Relaxed point defects in MnFe6Co5 (Cmmm)

Each is one defect in a periodic cell, named by the atoms that it adds and removes. Nearby atoms may have rearranged, and its site needn't be the most stable one. Unless it was free, the lattice is the bulk crystal's, which may come from another functional.

One interstitial He atom (Co30Fe36HeMn6, net moment 176.2 μB), relaxed in r2SCAN with the lattice free:
73
Lattice="-6.0529 6.0679 -5.7177 6.0464 6.0614 5.7177 6.0464 6.0614 -5.7177" pbc="T T T"
Co -2.021 10.106 -8.575
Co 2.013 10.077 -8.606
Fe 2.054 12.057 -7.35
Fe -2.019 8.119 -7.159
Fe 2.012 8.106 -7.17
Fe -0.003 10.076 -7.167
Fe 4.029 10.068 -7.166
Fe 4.027 14.178 -7.166
Mn -2.008 6.068 -5.718
Mn 2.015 6.075 -5.718
Mn 6.037 6.064 -5.718
Co -4.039 8.08 -5.718
Co -0.004 8.076 -5.718
Co 4.03 8.07 -5.718
Co 2.019 10.072 -5.718
Co 6.042 10.117 -5.718
Mn 4.035 12.115 -5.718
He 1.56 12.584 -5.718
Co 6.036 14.129 -5.718
Fe -4.038 6.067 -4.289
Fe 0.007 6.071 -4.259
Fe 4.025 6.066 -4.255
Fe -2.019 8.119 -4.277
Fe 2.012 8.106 -4.265
Fe 6.042 8.112 -4.275
Fe -0.003 10.076 -4.269
Fe 4.029 10.068 -4.27
Fe 6.042 12.125 -4.251
Fe 4.027 14.178 -4.269
Fe 6.035 16.139 -4.28
Fe 2.054 12.057 -4.085
Co -0.003 4.046 -2.858
Co -1.997 6.062 -2.887
Co 2.008 6.07 -2.855
Co 6.035 6.061 -2.874
Co -0.005 8.089 -2.857
Co 4.024 8.086 -2.855
Co 8.061 8.091 -2.865
Co -2.021 10.106 -2.86
Co 6.043 10.107 -2.86
Co 8.055 12.131 -2.863
Co 6.042 14.15 -2.861
Co 2.013 10.077 -2.83
Co 4.049 12.123 -2.831
Fe -0.004 6.063 -1.467
Fe 4.011 6.058 -1.477
Fe 6.031 8.13 -1.456
Fe 8.062 10.11 -1.463
Fe 6.053 12.132 -1.459
Fe 10.071 12.128 -1.463
Fe -0.004 2.051 -1.443
Fe 2.012 4.017 -1.442
Fe 2.008 8.098 -1.434
Fe -0.011 10.078 -1.438
Fe 4.032 10.074 -1.433
Fe 2.008 12.129 -1.429
Co 4.026 4.052 0
Mn 5.949 6.04 0
Mn 2.006 6.058 0
Co 4.022 8.067 0
Co 8.102 8.257 0
Co 2.009 10.11 0
Co 6.044 10.128 0
Co 10.086 10.131 0
Fe 2.012 4.017 1.442
Fe 2.008 8.098 1.434
Fe 4.032 10.074 1.433
Fe 4.011 6.058 1.477
Fe 6.031 8.13 1.456
Fe 8.062 10.11 1.463
Co 6.035 6.061 2.874
Co 4.024 8.086 2.855
Co 8.061 8.091 2.865
